Relaxed structures from a DFT study of these cases:
- dichlorobis(cyclopentadienyl)hafnium adsorbed on bare Ru(0001)
- the reaction HfCp2Cl2 → Hf(C5H5)2Cl* + Cl* (HfCp2Cl2 = dichlorobis(cyclopentadienyl)hafnium) on bare Ru(0001)
- the reaction HfCp2Cl2 → C10H9Cl2Hf* + H* (by C-H scission; HfCp2Cl2 = dichlorobis(cyclopentadienyl)hafnium) on bare Ru(0001)
- the reaction HfCp2Cl2 → Hf(C5H5)Cl2* + C5H5* (HfCp2Cl2 = dichlorobis(cyclopentadienyl)hafnium) on bare Ru(0001)

They can include metastable forms and reference structures, such as a clean host or a free molecule. Learned potentials proposed many of the starting structures, and made any amorphous part.

A slab (C10Cl2H10HfRu64), relaxed in r2SCAN+rVV10 with the first 32 atoms held:
87
Lattice="10.788 0 0 -5.394 9.3427 0 0 0 27.5" pbc="T T F"
Ru 0 1.557 6
Ru 2.697 1.557 6
Ru 5.394 1.557 6
Ru 8.091 1.557 6
Ru -1.348 3.893 6
Ru 1.348 3.893 6
Ru 4.045 3.893 6
Ru 6.743 3.893 6
Ru -2.697 6.228 6
Ru 0 6.228 6
Ru 2.697 6.228 6
Ru 5.394 6.228 6
Ru -4.045 8.564 6
Ru -1.348 8.564 6
Ru 1.348 8.564 6
Ru 4.045 8.564 6
Ru 1.348 0.779 8.126
Ru 4.045 0.779 8.126
Ru 6.743 0.779 8.126
Ru 9.44 0.779 8.126
Ru 0 3.114 8.126
Ru 2.697 3.114 8.126
Ru 5.394 3.114 8.126
Ru 8.091 3.114 8.126
Ru -1.348 5.45 8.126
Ru 1.348 5.45 8.126
Ru 4.045 5.45 8.126
Ru 6.743 5.45 8.126
Ru -2.697 7.786 8.126
Ru 0 7.786 8.126
Ru 2.697 7.786 8.126
Ru 5.394 7.786 8.126
Ru 5.398 1.557 10.249
Ru 4.036 3.884 10.243
Ru 2.691 6.229 10.249
Ru -4.056 8.567 10.246
Ru -1.352 8.561 10.229
Ru 1.352 8.572 10.217
Ru 0.003 1.554 10.258
Ru 2.694 1.566 10.258
Ru 8.084 1.561 10.26
Ru -1.351 3.899 10.255
Ru 1.35 3.893 10.272
Ru 6.735 3.893 10.259
Ru -2.699 6.226 10.256
Ru 0 6.226 10.265
Ru 5.392 6.229 10.26
Ru 4.048 8.558 10.264
Ru 1.352 0.772 12.283
Ru 6.724 0.757 12.292
Ru 9.442 0.777 12.315
Ru -0.003 3.084 12.311
Ru 2.714 3.101 12.295
Ru 5.377 3.135 12.296
Ru 8.078 3.094 12.306
Ru 4.077 5.437 12.281
Ru -1.385 5.476 12.349
Ru 6.699 5.461 12.296
Ru -2.732 7.795 12.282
Ru 0.01 7.815 12.287
Ru 2.676 7.809 12.296
Ru 5.407 7.777 12.291
Ru 4.052 0.76 12.361
Ru 1.353 5.471 12.364
H 2.207 4.95 14.022
H 3.773 1.264 14.162
Cl 9.449 2.295 14.269
H 3.129 7.457 14.565
C 1.722 5.706 14.723
C 4.056 0.4 14.835
Cl -1.977 5.682 14.75
Hf -0.178 7.432 14.893
H -3.222 8.566 14.976
C 2.339 6.938 15.108
C -2.268 8.842 15.407
H 6.041 1.114 15.56
C 5.177 0.483 15.714
H 0.292 4.397 15.807
C 0.887 5.297 15.795
C 1.853 7.293 16.374
C -1.735 8.374 16.63
C 0.948 6.278 16.8
C -0.494 9.019 16.837
H 2.151 8.167 16.931
H -2.207 7.668 17.296
H 0.42 6.253 17.742
H 0.138 8.898 17.701

A slab (C10Cl2H10HfRu64), relaxed in r2SCAN+rVV10 with the first 32 atoms held:
87
Lattice="10.788 0 0 -5.394 9.3427 0 0 0 27.5" pbc="T T F"
Ru 0 1.557 6
Ru 2.697 1.557 6
Ru 5.394 1.557 6
Ru 8.091 1.557 6
Ru -1.348 3.893 6
Ru 1.348 3.893 6
Ru 4.045 3.893 6
Ru 6.743 3.893 6
Ru -2.697 6.228 6
Ru 0 6.228 6
Ru 2.697 6.228 6
Ru 5.394 6.228 6
Ru -4.045 8.564 6
Ru -1.348 8.564 6
Ru 1.348 8.564 6
Ru 4.045 8.564 6
Ru 1.348 0.779 8.126
Ru 4.045 0.779 8.126
Ru 6.743 0.779 8.126
Ru 9.44 0.779 8.126
Ru 0 3.114 8.126
Ru 2.697 3.114 8.126
Ru 5.394 3.114 8.126
Ru 8.091 3.114 8.126
Ru -1.348 5.45 8.126
Ru 1.348 5.45 8.126
Ru 4.045 5.45 8.126
Ru 6.743 5.45 8.126
Ru -2.697 7.786 8.126
Ru 0 7.786 8.126
Ru 2.697 7.786 8.126
Ru 5.394 7.786 8.126
Ru 2.689 1.559 10.212
Ru 5.401 1.557 10.243
Ru 8.095 1.557 10.245
Ru 4.055 3.884 10.246
Ru 6.74 3.896 10.243
Ru 0.002 6.221 10.239
Ru 5.408 6.232 10.239
Ru -1.351 8.565 10.245
Ru -0.011 1.557 10.261
Ru -1.352 3.893 10.271
Ru 1.336 3.908 10.253
Ru -2.704 6.228 10.256
Ru 2.69 6.231 10.251
Ru -4.052 8.569 10.257
Ru 1.347 8.565 10.298
Ru 4.03 8.56 10.255
Ru 1.335 0.786 12.289
Ru 4.005 0.845 12.303
Ru 9.473 0.791 12.295
Ru -0.009 3.084 12.296
Ru 2.695 3.079 12.269
Ru 5.373 3.125 12.293
Ru 8.107 3.13 12.294
Ru -1.363 5.424 12.293
Ru 4.093 5.438 12.323
Ru 6.736 5.433 12.291
Ru -2.725 7.79 12.322
Ru -0.005 7.787 12.32
Ru 5.42 7.811 12.283
Ru 6.751 0.799 12.361
Ru 1.358 5.432 12.363
Ru 2.71 7.756 12.371
H 4.082 5.621 14.214
C 3.031 6.088 14.159
Cl -1.54 7.168 14.426
C 1.89 5.306 14.611
Hf 4.668 0.23 14.672
H 1.928 4.23 14.735
C 2.866 7.436 14.668
Cl 6.915 1.277 14.778
H 3.691 8.118 14.834
H 1.995 1.898 15.021
C 1.13 6.151 15.473
C 1.689 7.409 15.497
C 2.743 1.475 15.676
H 4.259 3.101 15.861
H 0.256 5.832 16.022
H -3.454 8.781 16.038
C 3.927 2.109 16.13
H 1.37 8.23 16.13
C 2.706 0.176 16.224
C 3.86 0.006 17.033
C 4.603 1.206 16.987
H 5.544 1.391 17.482
H -1.272 8.457 17.584
